Relaxed structures from a DFT study of In at the Σ9 (221)[1-10] symmetric tilt grain boundary in fcc Cu

They can include metastable forms and reference structures, such as a clean host or a free molecule. Learned potentials proposed many of the starting structures, and made any amorphous part.

A periodic cell (Cu159In), relaxed in r2SCAN with the first 24 atoms held:
160
Lattice="5.0567 7.5851 0 -5.0567 7.5851 0 0 0 24.3459" pbc="T T T"
Cu 0 0.867 0.545
Cu -2.528 8.452 0.545
Cu 0 8.452 0.545
Cu 2.528 8.452 0.545
Cu -1.264 2.915 1.049
Cu 1.264 2.915 1.049
Cu -1.264 10.5 1.049
Cu 1.264 10.5 1.049
Cu -2.529 5.087 1.557
Cu 0 5.087 1.557
Cu 2.529 5.087 1.557
Cu 0 12.672 1.557
Cu -3.793 8.88 22.789
Cu -1.264 8.88 22.789
Cu 1.264 8.88 22.789
Cu 3.793 8.88 22.789
Cu -2.529 6.708 23.297
Cu 0 6.707 23.297
Cu 2.529 6.708 23.297
Cu 0 14.293 23.297
Cu -1.264 4.66 23.801
Cu 1.264 4.66 23.801
Cu -1.264 12.245 23.801
Cu 1.264 12.245 23.801
Cu -3.789 7.144 2.211
Cu -1.26 7.143 2.21
Cu 1.268 7.142 2.209
Cu 3.796 7.142 2.209
Cu 0.007 1.677 2.853
Cu -2.52 9.262 2.854
Cu 0.009 9.262 2.853
Cu 2.537 9.261 2.853
Cu -1.256 3.813 3.378
Cu 1.273 3.812 3.38
Cu -1.256 11.397 3.381
Cu 1.272 11.398 3.378
Cu -2.518 5.908 3.976
Cu 0.011 5.907 3.978
Cu 2.539 5.907 3.979
Cu 0.009 13.492 3.978
Cu -3.779 8.001 4.61
Cu -1.249 8.001 4.609
Cu 1.279 7.998 4.609
Cu 3.806 7.998 4.609
Cu 0.016 2.539 5.181
Cu -2.513 10.124 5.186
Cu 0.016 10.124 5.181
Cu 2.544 10.126 5.179
Cu -1.247 4.654 5.753
Cu 1.282 4.651 5.759
Cu -1.248 12.236 5.759
Cu 1.281 12.239 5.754
Cu -2.507 6.748 6.373
Cu 0.022 6.745 6.38
Cu 2.549 6.742 6.384
Cu 0.019 14.33 6.381
Cu -3.773 8.846 6.979
Cu -1.239 8.845 6.979
Cu 1.288 8.844 6.97
Cu 3.813 8.845 6.97
Cu 0.022 3.39 7.525
Cu -2.505 10.968 7.539
Cu 0.025 10.975 7.526
Cu 2.552 10.98 7.524
Cu -1.241 5.5 8.141
Cu 1.295 13.086 8.141
Cu 1.291 5.491 8.153
Cu -1.237 13.076 8.153
Cu -5.035 7.575 8.787
Cu -2.5 7.582 8.777
Cu 0.035 7.575 8.786
Cu 2.556 7.57 8.784
Cu -1.244 2.129 9.291
Cu 1.276 2.131 9.314
Cu -1.215 9.716 9.315
Cu 1.304 9.714 9.291
Cu 2.562 4.248 9.902
Cu -2.495 4.256 9.898
Cu 0.014 4.255 9.881
Cu 0.053 11.842 9.881
Cu -3.775 6.272 10.59
Cu -1.212 6.27 10.589
Cu 1.304 6.272 10.611
Cu 3.821 6.273 10.612
Cu -0.046 0.898 11.141
Cu 0.129 8.481 11.143
Cu 2.57 8.468 11.12
In -2.487 8.512 11.447
Cu -1.255 2.972 11.598
Cu 1.221 3.103 11.618
Cu 1.332 10.556 11.597
Cu -1.145 10.689 11.618
Cu 0.008 6.672 12.709
Cu 2.552 6.722 12.715
Cu 0.039 14.258 12.71
Cu -2.505 6.439 12.765
Cu -1.183 4.563 13.316
Cu 1.308 4.694 13.313
Cu 1.233 12.148 13.314
Cu -1.259 12.279 13.312
Cu 0.042 2.437 13.721
Cu 0.016 10.021 13.72
Cu 2.557 10.014 13.72
Cu -2.5 10.107 13.748
Cu -3.744 7.975 14.379
Cu -1.265 7.975 14.379
Cu 1.275 7.984 14.401
Cu 3.83 7.985 14.401
Cu -2.507 5.84 15.091
Cu 0.008 5.895 15.068
Cu 2.55 5.912 15.08
Cu 0.035 13.48 15.068
Cu -1.243 3.713 15.602
Cu 1.279 3.749 15.588
Cu -1.237 11.335 15.588
Cu 1.284 11.298 15.601
Cu 0.03 1.64 16.164
Cu -2.509 9.241 16.163
Cu 0.009 9.225 16.164
Cu 2.548 9.218 16.172
Cu -3.768 7.154 16.813
Cu -1.255 7.154 16.813
Cu 1.275 7.152 16.822
Cu 3.816 7.152 16.822
Cu -2.512 5.014 17.4
Cu 0.012 5.023 17.386
Cu 2.545 5.025 17.388
Cu 0.021 12.609 17.386
Cu -1.248 2.904 17.964
Cu 1.278 2.914 17.958
Cu -1.249 10.499 17.958
Cu 1.277 10.489 17.963
Cu 0.015 0.832 18.587
Cu -2.516 8.421 18.585
Cu 0.009 8.416 18.586
Cu 2.541 8.413 18.589
Cu -3.78 6.312 19.169
Cu -1.253 6.312 19.169
Cu 1.275 6.309 19.17
Cu 3.806 6.31 19.17
Cu -2.519 4.18 19.741
Cu 0.009 4.183 19.736
Cu 2.538 4.183 19.736
Cu 0.011 11.768 19.736
Cu -1.257 2.094 20.368
Cu 1.271 2.097 20.366
Cu -1.257 9.682 20.366
Cu 1.271 9.68 20.368
Cu -5.05 7.592 20.969
Cu -2.522 7.593 20.968
Cu 0.006 7.592 20.969
Cu 2.535 7.591 20.97
Cu -1.259 5.458 21.492
Cu 1.269 5.457 21.493
Cu -1.259 13.043 21.493
Cu 1.27 13.043 21.492
Cu 0.002 3.344 22.136
Cu -2.526 10.929 22.136
Cu 0.003 10.929 22.136
Cu 2.531 10.928 22.139

A periodic cell (Cu159In), relaxed in r2SCAN with the first 24 atoms held:
160
Lattice="5.0567 7.5851 0 -5.0567 7.5851 0 0 0 24.3459" pbc="T T T"
Cu 0 0.867 0.545
Cu -2.528 8.452 0.545
Cu 0 8.452 0.545
Cu 2.528 8.452 0.545
Cu -1.264 2.915 1.049
Cu 1.264 2.915 1.049
Cu -1.264 10.5 1.049
Cu 1.264 10.5 1.049
Cu -2.529 5.087 1.557
Cu 0 5.087 1.557
Cu 2.529 5.087 1.557
Cu 0 12.672 1.557
Cu -3.793 8.88 22.789
Cu -1.264 8.88 22.789
Cu 1.264 8.88 22.789
Cu 3.793 8.88 22.789
Cu -2.529 6.708 23.297
Cu 0 6.707 23.297
Cu 2.529 6.708 23.297
Cu 0 14.293 23.297
Cu -1.264 4.66 23.801
Cu 1.264 4.66 23.801
Cu -1.264 12.245 23.801
Cu 1.264 12.245 23.801
Cu -3.789 7.135 2.207
Cu -1.261 7.133 2.208
Cu 1.267 7.135 2.208
Cu 3.796 7.137 2.208
Cu -2.52 9.247 2.848
Cu 0.008 9.246 2.848
Cu 0.008 1.666 2.854
Cu 2.536 9.251 2.854
Cu -1.256 3.796 3.382
Cu 1.273 3.796 3.378
Cu -1.256 11.381 3.37
Cu 1.273 11.382 3.377
Cu -2.519 5.884 3.979
Cu 0.01 5.884 3.979
Cu 2.538 5.888 3.973
Cu 0.01 13.473 3.972
Cu -3.778 7.972 4.604
Cu -1.251 7.968 4.603
Cu 1.277 7.971 4.604
Cu 3.806 7.978 4.607
Cu 0.016 2.515 5.184
Cu -2.512 10.091 5.165
Cu 0.015 10.091 5.164
Cu 2.543 10.1 5.183
Cu -1.247 12.2 5.737
Cu -1.248 4.62 5.767
Cu 1.281 4.62 5.756
Cu 1.281 12.205 5.756
Cu -2.507 6.703 6.384
Cu 0.02 6.703 6.384
Cu 2.548 6.704 6.374
Cu 0.021 14.29 6.373
Cu -3.769 8.805 6.957
Cu -1.242 8.797 6.955
Cu 1.285 8.804 6.957
Cu 3.814 8.811 6.968
Cu 0.021 3.35 7.542
Cu -2.509 10.915 7.499
Cu 0.026 10.914 7.498
Cu 2.552 10.935 7.542
Cu -1.237 13.002 8.111
Cu -1.238 5.449 8.174
Cu 1.282 5.445 8.161
Cu 1.3 13.031 8.159
Cu -5.014 7.538 8.753
Cu -2.495 7.532 8.779
Cu 0.024 7.531 8.78
Cu 2.543 7.536 8.755
Cu -1.234 2.07 9.309
Cu 1.282 2.061 9.291
Cu -1.233 9.649 9.282
Cu 1.308 9.643 9.291
Cu 2.508 4.108 9.848
Cu 0.09 11.691 9.846
Cu -2.477 4.193 9.932
Cu 0.017 4.194 9.932
Cu -3.68 6.255 10.637
Cu -1.229 6.262 10.634
Cu 1.224 6.256 10.64
In 3.829 6.119 10.73
Cu 0.072 0.888 11.136
Cu -2.475 8.472 11.12
Cu 0.026 8.473 11.12
Cu 2.538 8.474 11.136
Cu -1.226 2.916 11.634
Cu 1.3 2.936 11.63
Cu 1.303 10.521 11.63
Cu -1.227 10.557 11.616
Cu -2.484 6.759 12.75
Cu 0.004 6.76 12.75
Cu 2.486 6.794 12.824
Cu 0.093 14.379 12.827
Cu -1.24 4.681 13.217
Cu 1.28 4.688 13.233
Cu 1.297 12.272 13.235
Cu -1.239 12.29 13.278
Cu 0.031 2.501 13.736
Cu -2.494 10.111 13.736
Cu 0.023 10.11 13.736
Cu 2.554 10.085 13.736
Cu -1.24 8.063 14.431
Cu -3.744 8.07 14.456
Cu 1.265 8.069 14.456
Cu 3.817 8.055 14.455
Cu -2.505 5.925 15.047
Cu 0.018 5.925 15.047
Cu 2.544 5.925 15.082
Cu 0.027 13.51 15.083
Cu -1.244 3.786 15.559
Cu 1.284 3.787 15.567
Cu -1.243 11.375 15.585
Cu 1.286 11.371 15.568
Cu 0.021 1.708 16.196
Cu -2.503 9.297 16.2
Cu 0.015 9.296 16.2
Cu 2.547 9.293 16.196
Cu -3.772 7.192 16.824
Cu -1.248 7.19 16.811
Cu 1.277 7.192 16.824
Cu 3.809 7.192 16.83
Cu -2.512 5.058 17.373
Cu 0.015 5.059 17.373
Cu 2.543 5.057 17.39
Cu 0.017 12.642 17.391
Cu -1.25 2.956 17.963
Cu 1.279 2.956 17.968
Cu -1.249 10.541 17.976
Cu 1.279 10.541 17.968
Cu 0.013 0.866 18.593
Cu -2.515 8.449 18.592
Cu 0.011 8.449 18.592
Cu 2.539 8.451 18.594
Cu -3.781 6.337 19.169
Cu -1.253 6.336 19.164
Cu 1.274 6.337 19.169
Cu 3.803 6.338 19.173
Cu -2.518 4.21 19.737
Cu 0.01 4.21 19.736
Cu 2.538 4.209 19.744
Cu 0.011 11.794 19.744
Cu -1.258 2.118 20.369
Cu 1.271 2.118 20.369
Cu -1.257 9.701 20.372
Cu 1.27 9.702 20.37
Cu 0.006 0.023 20.97
Cu -2.522 7.607 20.969
Cu 0.005 7.607 20.969
Cu 2.534 7.608 20.97
Cu -1.259 5.471 21.492
Cu 1.269 5.471 21.494
Cu -1.259 13.056 21.496
Cu 1.27 13.056 21.494
Cu 0.002 3.352 22.137
Cu -2.526 10.936 22.14
Cu 0.002 10.935 22.139
Cu 2.531 10.936 22.137

A periodic cell (Cu159In), relaxed in r2SCAN with the first 24 atoms held:
160
Lattice="5.0567 7.5851 0 -5.0567 7.5851 0 0 0 24.3459" pbc="T T T"
Cu 0 0.867 0.545
Cu -2.528 8.452 0.545
Cu 0 8.452 0.545
Cu 2.528 8.452 0.545
Cu -1.264 2.915 1.049
Cu 1.264 2.915 1.049
Cu -1.264 10.5 1.049
Cu 1.264 10.5 1.049
Cu -2.529 5.087 1.557
Cu 0 5.087 1.557
Cu 2.529 5.087 1.557
Cu 0 12.672 1.557
Cu -3.793 8.88 22.789
Cu -1.264 8.88 22.789
Cu 1.264 8.88 22.789
Cu 3.793 8.88 22.789
Cu -2.529 6.708 23.297
Cu 0 6.707 23.297
Cu 2.529 6.708 23.297
Cu 0 14.293 23.297
Cu -1.264 4.66 23.801
Cu 1.264 4.66 23.801
Cu -1.264 12.245 23.801
Cu 1.264 12.245 23.801
Cu -3.789 7.136 2.204
Cu -1.26 7.134 2.201
Cu 1.268 7.135 2.204
Cu 3.796 7.136 2.206
Cu -2.52 9.249 2.845
Cu 0.01 9.249 2.845
Cu 0.008 1.664 2.852
Cu 2.538 9.249 2.852
Cu -1.256 3.794 3.377
Cu 1.272 3.796 3.374
Cu -1.255 11.383 3.371
Cu 1.274 11.381 3.373
Cu -2.516 5.885 3.968
Cu 0.01 5.885 3.969
Cu 2.538 5.889 3.971
Cu 0.012 13.474 3.971
Cu -3.777 7.974 4.601
Cu -1.249 7.973 4.589
Cu 1.279 7.974 4.601
Cu 3.807 7.975 4.606
Cu 0.016 2.51 5.18
Cu -2.513 10.097 5.163
Cu 0.017 10.096 5.162
Cu 2.545 10.095 5.179
Cu 1.28 4.619 5.745
Cu -1.246 12.209 5.741
Cu 1.285 12.205 5.744
Cu -1.246 4.616 5.752
Cu -2.503 6.702 6.36
Cu 0.019 6.702 6.361
Cu 2.548 6.707 6.373
Cu 0.024 14.292 6.373
Cu -1.241 8.801 6.931
Cu -3.77 8.804 6.961
Cu 1.288 8.804 6.96
Cu 3.815 8.805 6.972
Cu 0.024 3.348 7.53
Cu -2.507 10.931 7.498
Cu 0.028 10.931 7.497
Cu 2.554 10.934 7.53
Cu 1.278 5.446 8.136
Cu -1.235 13.03 8.134
Cu 1.309 13.034 8.133
Cu -1.235 5.437 8.151
Cu -2.498 7.513 8.74
Cu 0.03 7.513 8.741
Cu 2.557 7.512 8.773
Cu 0.03 15.097 8.772
Cu -1.23 9.64 9.228
Cu -1.231 2.077 9.297
Cu 1.286 2.075 9.286
Cu 1.309 9.66 9.285
Cu 2.52 4.209 9.839
Cu 0.083 11.796 9.835
Cu -2.477 4.196 9.925
Cu 0.022 4.194 9.925
Cu -3.757 6.224 10.615
Cu -1.227 6.239 10.609
Cu 1.302 6.222 10.617
Cu 3.829 6.206 10.62
Cu -2.524 8.371 11.041
Cu 0.091 8.37 11.042
Cu 0.029 0.812 11.085
Cu 2.594 8.396 11.085
Cu -1.22 2.875 11.631
Cu 1.226 2.876 11.633
Cu 1.392 10.46 11.632
In -1.219 10.55 11.677
Cu -2.502 6.717 12.724
Cu 0.017 6.718 12.725
Cu 2.541 6.72 12.732
Cu 0.03 14.304 12.732
Cu -1.242 4.659 13.208
Cu 1.284 4.664 13.231
Cu 1.289 12.247 13.231
Cu -1.242 12.33 13.417
Cu 0.015 2.504 13.769
Cu 2.572 10.088 13.769
Cu -2.542 10.12 13.864
Cu 0.073 10.118 13.87
Cu -3.765 8.033 14.41
Cu -1.241 8.044 14.411
Cu 1.283 8.031 14.412
Cu 3.816 8.02 14.41
Cu -2.499 5.92 15.04
Cu 0.01 5.92 15.04
Cu 2.522 5.94 15.09
Cu 0.047 13.526 15.089
Cu -1.243 3.792 15.579
Cu 1.272 3.803 15.606
Cu 1.299 11.39 15.608
Cu -1.243 11.379 15.665
Cu 0.019 1.69 16.179
Cu -2.509 9.273 16.21
Cu 0.018 9.272 16.212
Cu 2.546 9.275 16.179
Cu -3.768 7.19 16.823
Cu -1.248 7.182 16.814
Cu 1.271 7.188 16.824
Cu 3.808 7.191 16.825
Cu -2.509 5.064 17.387
Cu 0.013 5.063 17.387
Cu 2.54 5.066 17.411
Cu 0.021 12.652 17.411
Cu -1.25 2.948 17.958
Cu 1.277 2.949 17.971
Cu -1.25 10.531 17.997
Cu 1.279 10.535 17.972
Cu 0.013 0.863 18.589
Cu -2.514 8.444 18.599
Cu 0.01 8.443 18.599
Cu 2.538 8.448 18.59
Cu -3.779 6.339 19.178
Cu -1.253 6.336 19.174
Cu 1.274 6.338 19.178
Cu 3.804 6.342 19.18
Cu -2.518 4.206 19.739
Cu 0.009 4.206 19.739
Cu 2.537 4.208 19.752
Cu 0.011 11.793 19.752
Cu -1.258 2.115 20.366
Cu 1.271 2.115 20.371
Cu -1.258 9.699 20.381
Cu 1.271 9.7 20.372
Cu 0.007 0.024 20.972
Cu -2.521 7.606 20.974
Cu 0.006 7.605 20.974
Cu 2.534 7.609 20.973
Cu -1.259 5.468 21.495
Cu 1.268 5.47 21.497
Cu -1.26 13.056 21.499
Cu 1.271 13.055 21.497
Cu 0.001 3.349 22.138
Cu -2.527 10.935 22.143
Cu 0.003 10.935 22.143
Cu 2.531 10.935 22.138

A periodic cell (Cu159In), relaxed in r2SCAN with the first 24 atoms held:
160
Lattice="5.0567 7.5851 0 -5.0567 7.5851 0 0 0 24.3459" pbc="T T T"
Cu 0 0.867 0.545
Cu -2.528 8.452 0.545
Cu 0 8.452 0.545
Cu 2.528 8.452 0.545
Cu -1.264 2.915 1.049
Cu 1.264 2.915 1.049
Cu -1.264 10.5 1.049
Cu 1.264 10.5 1.049
Cu -2.529 5.087 1.557
Cu 0 5.087 1.557
Cu 2.529 5.087 1.557
Cu 0 12.672 1.557
Cu -3.793 8.88 22.789
Cu -1.264 8.88 22.789
Cu 1.264 8.88 22.789
Cu 3.793 8.88 22.789
Cu -2.529 6.708 23.297
Cu 0 6.707 23.297
Cu 2.529 6.708 23.297
Cu 0 14.293 23.297
Cu -1.264 4.66 23.801
Cu 1.264 4.66 23.801
Cu -1.264 12.245 23.801
Cu 1.264 12.245 23.801
Cu -3.789 7.139 2.211
Cu -1.261 7.138 2.211
Cu 1.267 7.14 2.212
Cu 3.796 7.14 2.212
Cu -2.52 9.256 2.849
Cu 0.008 1.672 2.855
Cu 0.008 9.257 2.854
Cu 2.536 9.258 2.856
Cu -1.256 3.805 3.383
Cu 1.272 3.807 3.378
Cu -1.255 11.392 3.378
Cu 1.272 11.39 3.383
Cu -2.519 5.894 3.984
Cu 0.009 5.896 3.981
Cu 2.538 5.898 3.98
Cu 0.011 13.481 3.981
Cu -3.777 7.988 4.606
Cu -1.252 7.988 4.606
Cu 1.277 7.99 4.61
Cu 3.807 7.99 4.611
Cu 0.017 2.531 5.185
Cu -2.512 10.114 5.169
Cu 0.014 10.116 5.184
Cu 2.543 10.116 5.189
Cu -1.248 4.633 5.772
Cu 1.279 4.635 5.761
Cu -1.246 12.22 5.76
Cu 1.281 12.218 5.772
Cu -2.508 6.72 6.384
Cu 0.012 6.727 6.376
Cu 2.549 6.726 6.38
Cu 0.029 14.312 6.374
Cu -3.768 8.834 6.959
Cu -1.244 8.833 6.959
Cu 1.285 8.834 6.971
Cu 3.816 8.834 6.97
Cu -2.505 10.945 7.518
Cu 0.02 3.369 7.554
Cu 0.026 10.953 7.554
Cu 2.551 10.953 7.557
Cu 1.262 5.479 8.14
Cu -1.208 13.065 8.138
Cu -1.246 5.459 8.179
Cu 1.299 13.045 8.178
Cu -5.016 7.56 8.748
Cu -2.5 7.553 8.758
Cu 0.017 7.559 8.751
Cu 2.557 7.563 8.761
Cu -1.241 2.096 9.319
Cu 1.269 2.068 9.307
Cu -1.207 9.651 9.307
Cu 1.302 9.681 9.319
Cu -2.494 4.209 9.972
Cu -0.029 4.214 9.986
Cu 0.1 11.798 9.986
In 2.563 4.255 10.12
Cu -3.743 6.283 10.606
Cu -1.245 6.284 10.607
Cu 1.245 6.384 10.594
Cu 3.881 6.386 10.591
Cu 0.031 0.843 11.11
Cu -2.487 8.42 11.098
Cu 0.05 8.429 11.111
Cu 2.568 8.453 11.131
Cu 1.245 2.785 11.74
Cu -1.237 2.883 11.665
Cu -1.167 10.372 11.739
Cu 1.315 10.47 11.665
Cu -2.506 6.706 12.726
Cu 0.014 6.699 12.726
Cu 2.552 6.687 12.707
Cu 0.031 14.282 12.725
Cu 1.281 4.643 13.237
Cu -1.246 4.655 13.235
Cu -1.235 12.227 13.239
Cu 1.29 12.24 13.236
Cu 0.004 2.498 13.807
Cu -2.5 10.085 13.804
Cu 0.052 10.082 13.809
Cu 2.557 10.077 13.773
Cu -3.772 8.022 14.401
Cu -1.24 8.021 14.403
Cu 1.291 8.006 14.396
Cu 3.812 8.007 14.394
Cu -2.509 5.908 15.042
Cu 0.019 5.901 15.043
Cu 2.548 5.897 15.036
Cu 0.021 13.487 15.043
Cu -1.249 3.78 15.59
Cu 1.282 3.775 15.592
Cu -1.241 11.36 15.594
Cu 1.29 11.365 15.591
Cu 0.015 1.671 16.186
Cu -2.51 9.258 16.191
Cu 0.022 9.256 16.187
Cu 2.547 9.257 16.174
Cu -3.778 7.169 16.804
Cu -1.248 7.168 16.805
Cu 1.281 7.167 16.803
Cu 3.806 7.167 16.802
Cu 0.014 5.048 17.383
Cu 2.543 5.047 17.381
Cu -2.513 5.05 17.384
Cu 0.016 12.633 17.383
Cu -1.252 2.936 17.961
Cu 1.277 2.936 17.964
Cu -1.249 10.521 17.965
Cu 1.279 10.521 17.962
Cu 0.01 0.847 18.584
Cu -2.517 8.431 18.585
Cu 0.012 8.431 18.584
Cu 2.539 8.432 18.58
Cu -3.782 6.327 19.167
Cu -1.253 6.327 19.167
Cu 1.275 6.327 19.165
Cu 3.803 6.327 19.165
Cu -2.519 4.199 19.736
Cu 0.009 4.199 19.736
Cu 2.538 4.199 19.736
Cu 0.01 11.784 19.737
Cu -1.258 2.107 20.363
Cu 1.27 2.107 20.364
Cu -1.258 9.691 20.365
Cu 1.271 9.691 20.364
Cu 0.006 0.016 20.968
Cu -2.522 7.601 20.968
Cu 0.006 7.601 20.968
Cu 2.534 7.601 20.966
Cu -1.26 5.466 21.492
Cu 1.269 5.466 21.491
Cu -1.259 13.051 21.492
Cu 1.269 13.051 21.492
Cu 0.002 3.348 22.134
Cu -2.526 10.933 22.134
Cu 0.002 10.933 22.134
Cu 2.53 10.933 22.135

A periodic cell (Cu159In), relaxed in r2SCAN with the first 24 atoms held:
160
Lattice="5.0567 7.5851 0 -5.0567 7.5851 0 0 0 24.3459" pbc="T T T"
Cu 0 0.867 0.545
Cu -2.528 8.452 0.545
Cu 0 8.452 0.545
Cu 2.528 8.452 0.545
Cu -1.264 2.915 1.049
Cu 1.264 2.915 1.049
Cu -1.264 10.5 1.049
Cu 1.264 10.5 1.049
Cu -2.529 5.087 1.557
Cu 0 5.087 1.557
Cu 2.529 5.087 1.557
Cu 0 12.672 1.557
Cu -3.793 8.88 22.789
Cu -1.264 8.88 22.789
Cu 1.264 8.88 22.789
Cu 3.793 8.88 22.789
Cu -2.529 6.708 23.297
Cu 0 6.707 23.297
Cu 2.529 6.708 23.297
Cu 0 14.293 23.297
Cu -1.264 4.66 23.801
Cu 1.264 4.66 23.801
Cu -1.264 12.245 23.801
Cu 1.264 12.245 23.801
Cu -3.788 7.135 2.213
Cu -1.26 7.135 2.214
Cu 1.268 7.138 2.209
Cu 3.798 7.138 2.208
Cu 0.01 1.665 2.853
Cu -2.52 9.248 2.854
Cu 0.008 9.25 2.853
Cu 2.537 9.254 2.854
Cu -1.255 3.802 3.381
Cu 1.274 3.798 3.374
Cu -1.255 11.383 3.374
Cu 1.274 11.386 3.381
Cu -2.517 5.89 3.988
Cu 0.012 5.89 3.983
Cu 2.54 5.886 3.966
Cu 0.011 13.475 3.982
Cu -3.777 7.975 4.616
Cu -1.249 7.975 4.616
Cu 1.278 7.979 4.608
Cu 3.81 7.979 4.607
Cu 0.023 2.521 5.173
Cu -2.511 10.099 5.176
Cu 0.013 10.105 5.174
Cu 2.546 10.106 5.183
Cu 1.282 4.619 5.75
Cu -1.243 12.203 5.75
Cu -1.246 4.625 5.769
Cu 1.284 12.21 5.769
Cu 2.552 6.692 6.345
Cu -2.505 6.709 6.401
Cu 0.018 6.71 6.395
Cu 0.029 14.294 6.395
Cu -3.759 8.817 6.972
Cu -1.249 8.818 6.972
Cu 1.261 8.838 6.951
Cu 3.846 8.838 6.95
Cu 0.025 3.352 7.532
Cu -2.502 10.938 7.526
Cu 0.027 10.937 7.532
Cu 2.555 10.941 7.55
Cu -1.246 5.44 8.183
Cu 1.257 5.397 8.152
Cu -1.196 12.982 8.152
Cu 1.306 13.025 8.183
Cu -4.949 7.532 8.806
Cu -2.498 7.535 8.797
Cu -0.047 7.534 8.805
In 2.558 7.525 8.899
Cu 1.307 2.105 9.306
Cu -1.2 2.158 9.344
Cu -1.239 9.692 9.306
Cu 1.265 9.746 9.343
Cu 0.036 4.22 9.946
Cu 2.567 4.212 9.932
Cu 0.039 11.808 9.948
Cu -2.491 4.232 9.965
Cu -3.748 6.262 10.662
Cu -1.231 6.26 10.662
Cu 1.271 6.171 10.773
Cu 3.861 6.178 10.768
Cu 0.042 0.873 11.133
Cu -2.481 8.454 11.115
Cu 0.054 8.456 11.132
Cu 2.578 8.522 11.345
Cu 1.313 2.924 11.626
Cu -1.224 10.508 11.627
Cu -1.201 2.973 11.652
Cu 1.289 10.556 11.652
Cu 2.556 6.702 12.799
Cu -2.501 6.754 12.752
Cu 0.008 6.756 12.773
Cu 0.046 14.341 12.773
Cu 1.277 4.674 13.224
Cu -1.223 12.258 13.225
Cu -1.244 4.698 13.252
Cu 1.297 12.283 13.251
Cu 0.034 2.506 13.744
Cu -2.495 10.093 13.738
Cu 0.032 10.091 13.745
Cu 2.562 10.093 13.736
Cu -3.762 8.049 14.433
Cu -1.239 8.049 14.433
Cu 1.294 8.046 14.422
Cu 3.818 8.046 14.422
Cu -2.504 5.926 15.06
Cu 0.029 5.919 15.061
Cu 2.553 5.902 15.072
Cu 0.02 13.504 15.061
Cu -1.241 3.783 15.572
Cu 1.287 3.778 15.567
Cu -1.238 11.363 15.568
Cu 1.29 11.368 15.572
Cu 0.021 1.695 16.186
Cu -2.505 9.283 16.19
Cu 0.026 9.28 16.186
Cu 2.552 9.281 16.184
Cu -3.774 7.185 16.817
Cu -1.244 7.185 16.817
Cu 1.285 7.185 16.814
Cu 3.81 7.185 16.814
Cu 2.547 5.048 17.385
Cu -2.51 5.054 17.38
Cu 0.019 5.053 17.38
Cu 0.018 12.637 17.38
Cu -1.247 2.948 17.962
Cu 1.281 2.947 17.963
Cu -1.245 10.532 17.963
Cu 1.282 10.533 17.962
Cu 0.014 0.859 18.588
Cu -2.514 8.444 18.588
Cu 0.015 8.444 18.588
Cu 2.543 8.445 18.588
Cu -3.78 6.333 19.167
Cu -1.25 6.333 19.167
Cu 1.278 6.333 19.166
Cu 3.806 6.333 19.166
Cu -2.516 4.205 19.737
Cu 0.012 4.205 19.737
Cu 2.54 4.204 19.739
Cu 0.012 11.79 19.737
Cu -1.256 2.114 20.367
Cu 1.272 2.113 20.367
Cu -1.256 9.698 20.367
Cu 1.272 9.699 20.366
Cu 0.007 0.02 20.968
Cu -2.521 7.605 20.968
Cu 0.007 7.605 20.968
Cu 2.536 7.605 20.968
Cu -1.258 5.469 21.492
Cu 1.27 5.469 21.492
Cu -1.258 13.054 21.492
Cu 1.27 13.054 21.493
Cu 0.003 3.35 22.136
Cu -2.525 10.934 22.138
Cu 0.003 10.935 22.136
Cu 2.531 10.935 22.136
